Relaxed structures from a DFT study of these cases:
- Mg in place of one Si atom in the top plane of the Si-terminated C54-TiSi2(111) surface; axes a < b < c
- Mg in place of one Si atom 0.6 Å below the Si-terminated C54-TiSi2(111) surface; axes a < b < c
- Mg in place of one Si atom 3.1 Å below the Si-terminated C54-TiSi2(111) surface; axes a < b < c
- Mg in place of one Si atom 4.4 Å below the Si-terminated C54-TiSi2(111) surface; axes a < b < c

They can include metastable forms, forms that only their symmetry keeps from distorting, and reference structures, such as a clean host or a free molecule. Many lattices were held, and may come from another functional. Learned potentials proposed many of the starting structures, and made any amorphous part.

A slab (1 Mg, 35 Si and 18 Ti atoms), relaxed in rev-vdW-DF2 with the first 15 atoms held:
54
Lattice="7.6399 0 0 -3.5942 8.9087 0 0 0 24.4" pbc="T T F"
Si 1.923 2.756 5.5
Si -1.822 5.725 5.5
Si 2.073 8.695 5.5
Si 4.988 2.775 6.434
Si 1.243 5.744 6.434
Si -2.502 8.714 6.434
Ti 3.425 0.784 6.756
Ti -0.319 3.754 6.756
Ti 3.576 6.724 6.756
Ti 6.49 0.804 7.689
Ti 2.746 3.773 7.689
Ti -0.999 6.743 7.689
Si 1.183 1.783 8.011
Si 5.079 4.752 8.011
Si 1.334 7.722 8.011
Si 4.257 1.818 8.928
Si 0.509 4.799 8.927
Si 4.41 7.764 8.93
Si -1.113 2.86 9.207
Si 2.785 5.829 9.21
Si -0.956 8.792 9.221
Si 1.95 2.848 10.141
Si 2.1 8.794 10.139
Si -1.812 5.85 10.154
Ti 0.392 0.869 10.495
Ti 4.278 3.828 10.493
Ti 0.539 6.805 10.5
Ti 3.438 0.897 11.425
Ti -0.311 3.881 11.408
Ti 3.59 6.851 11.414
Si 5.779 1.848 11.713
Si 2.039 4.805 11.706
Si -1.703 7.819 11.795
Si 1.234 1.91 12.697
Si 5.116 4.858 12.676
Si 1.386 7.86 12.693
Si 3.506 2.912 12.985
Si -0.258 5.897 12.979
Si 3.665 8.88 12.977
Si -1.055 2.969 13.735
Si 2.817 5.914 13.714
Si -0.896 8.869 14.002
Ti 5.053 0.984 14.309
Ti 1.268 3.955 14.343
Ti -2.502 6.867 14.285
Ti 0.44 1.081 15.113
Ti 4.357 3.958 15.122
Ti 0.672 6.933 15.087
Si 2.802 1.933 15.523
Si -0.998 5.145 15.533
Si 2.959 8.06 15.521
Si -1.119 2.79 16.105
Si 2.761 5.687 16.071
Mg -1.461 8.342 16.713

A slab (1 Mg, 35 Si and 18 Ti atoms), relaxed in rev-vdW-DF2 with the first 15 atoms held:
54
Lattice="7.6399 0 0 -3.5942 8.9087 0 0 0 24.4" pbc="T T F"
Si 1.923 2.756 5.5
Si -1.822 5.725 5.5
Si 2.073 8.695 5.5
Si 4.988 2.775 6.434
Si 1.243 5.744 6.434
Si -2.502 8.714 6.434
Ti 3.425 0.784 6.756
Ti -0.319 3.754 6.756
Ti 3.576 6.724 6.756
Ti 6.49 0.804 7.689
Ti 2.746 3.773 7.689
Ti -0.999 6.743 7.689
Si 1.183 1.783 8.011
Si 5.079 4.752 8.011
Si 1.334 7.722 8.011
Si 4.26 1.821 8.929
Si 0.512 4.799 8.931
Si 4.406 7.765 8.927
Si -1.108 2.855 9.207
Si 2.786 5.831 9.216
Si -0.957 8.795 9.216
Si 1.94 2.856 10.137
Si -1.804 5.838 10.143
Si 2.095 8.799 10.148
Ti 0.386 0.853 10.504
Ti 4.279 3.838 10.493
Ti 0.538 6.808 10.515
Ti 3.447 0.899 11.415
Ti -0.311 3.882 11.397
Ti 3.583 6.856 11.431
Si 5.789 1.85 11.725
Si 2.041 4.815 11.747
Si -1.714 7.796 11.752
Si 1.229 1.895 12.673
Si 5.109 4.883 12.687
Si 1.377 7.85 12.739
Si 3.499 2.944 12.948
Si -0.234 5.886 12.98
Si 3.641 8.826 13.094
Si -1.04 2.973 13.752
Si 2.805 5.951 13.781
Si -0.892 8.906 13.801
Ti 5.019 1.023 14.263
Ti 1.288 3.893 14.319
Ti -2.453 6.887 14.34
Ti 0.516 1.125 15.093
Ti 4.349 3.95 15.127
Ti 0.548 6.908 15.163
Si 2.821 1.987 15.449
Si -0.968 4.964 15.427
Si 6.368 2.584 16.116
Si 2.626 5.583 16.085
Si -1.222 8.536 16.162
Mg 2.95 8.186 16.321

A slab (1 Mg, 35 Si and 18 Ti atoms), relaxed in rev-vdW-DF2 with the first 15 atoms held:
54
Lattice="7.6399 0 0 -3.5942 8.9087 0 0 0 24.4" pbc="T T F"
Si 1.923 2.756 5.5
Si -1.822 5.725 5.5
Si 2.073 8.695 5.5
Si 4.988 2.775 6.434
Si 1.243 5.744 6.434
Si -2.502 8.714 6.434
Ti 3.425 0.784 6.756
Ti -0.319 3.754 6.756
Ti 3.576 6.724 6.756
Ti 6.49 0.804 7.689
Ti 2.746 3.773 7.689
Ti -0.999 6.743 7.689
Si 1.183 1.783 8.011
Si 5.079 4.752 8.011
Si 1.334 7.722 8.011
Si 4.254 1.832 8.927
Si 0.506 4.793 8.924
Si 4.409 7.762 8.924
Si -1.107 2.857 9.217
Si 2.777 5.815 9.19
Si -0.95 8.795 9.224
Si 1.96 2.87 10.147
Si -1.804 5.824 10.149
Si 2.126 8.77 10.216
Ti 0.406 0.898 10.462
Ti 4.285 3.847 10.515
Ti 0.517 6.8 10.501
Ti 3.425 0.907 11.441
Ti -0.315 3.868 11.439
Ti 3.565 6.771 11.354
Si 5.75 1.872 11.702
Si 2.017 4.815 11.736
Si -1.77 7.791 11.724
Si 1.291 1.989 12.731
Si 5.144 4.892 12.716
Si 1.281 7.845 12.707
Si 3.532 2.944 13.023
Si -0.249 5.904 13.022
Mg 3.679 8.87 13.035
Si 2.864 6.017 13.725
Si -0.976 2.813 13.779
Si -1.029 8.905 13.768
Ti 4.931 0.974 14.441
Ti 1.305 4.006 14.384
Ti -2.433 6.849 14.481
Ti 4.417 4.035 15.145
Ti 0.642 6.98 15.167
Ti 0.535 1.113 15.32
Si 2.818 2.182 15.544
Si 2.991 8.108 15.526
Si -0.903 5.088 15.558
Si 2.809 5.773 16.09
Si -0.893 8.748 16.136
Si 6.476 2.784 16.159

A slab (1 Mg, 35 Si and 18 Ti atoms), relaxed in rev-vdW-DF2 with the first 15 atoms held:
54
Lattice="7.6399 0 0 -3.5942 8.9087 0 0 0 24.4" pbc="T T F"
Si 1.923 2.756 5.5
Si -1.822 5.725 5.5
Si 2.073 8.695 5.5
Si 4.988 2.775 6.434
Si 1.243 5.744 6.434
Si -2.502 8.714 6.434
Ti 3.425 0.784 6.756
Ti -0.319 3.754 6.756
Ti 3.576 6.724 6.756
Ti 6.49 0.804 7.689
Ti 2.746 3.773 7.689
Ti -0.999 6.743 7.689
Si 1.183 1.783 8.011
Si 5.079 4.752 8.011
Si 1.334 7.722 8.011
Si 4.25 1.816 8.916
Si 4.39 7.762 8.935
Si 0.528 4.788 8.981
Si -1.103 2.833 9.203
Si -0.971 8.805 9.209
Si 2.799 5.809 9.291
Si 1.946 2.821 10.111
Si -1.817 5.849 10.136
Si 2.096 8.811 10.138
Ti 0.39 0.844 10.529
Ti 4.343 3.796 10.499
Ti 0.494 6.869 10.473
Ti 3.434 0.914 11.431
Ti -0.431 3.851 11.406
Ti 3.639 6.941 11.443
Si 5.774 1.816 11.758
Mg 2.019 4.807 11.777
Si -1.681 7.793 11.764
Si 1.237 2.021 12.696
Si 5.065 4.927 12.707
Si 1.412 7.812 12.704
Si -0.209 5.871 12.996
Si 3.688 8.906 13.034
Si 3.553 2.904 13.063
Si 2.709 0.015 13.777
Si -1.06 2.975 13.782
Si 2.897 5.962 13.863
Ti 5.035 0.965 14.394
Ti -2.42 6.935 14.4
Ti 1.277 3.926 14.527
Ti 0.499 1.042 15.172
Ti 4.373 4.01 15.203
Ti 0.636 6.98 15.169
Si 2.819 2.09 15.544
Si -0.947 5.076 15.515
Si 2.966 8.016 15.501
Si 6.516 2.743 16.142
Si -0.973 8.675 16.139
Si 2.746 5.703 16.215
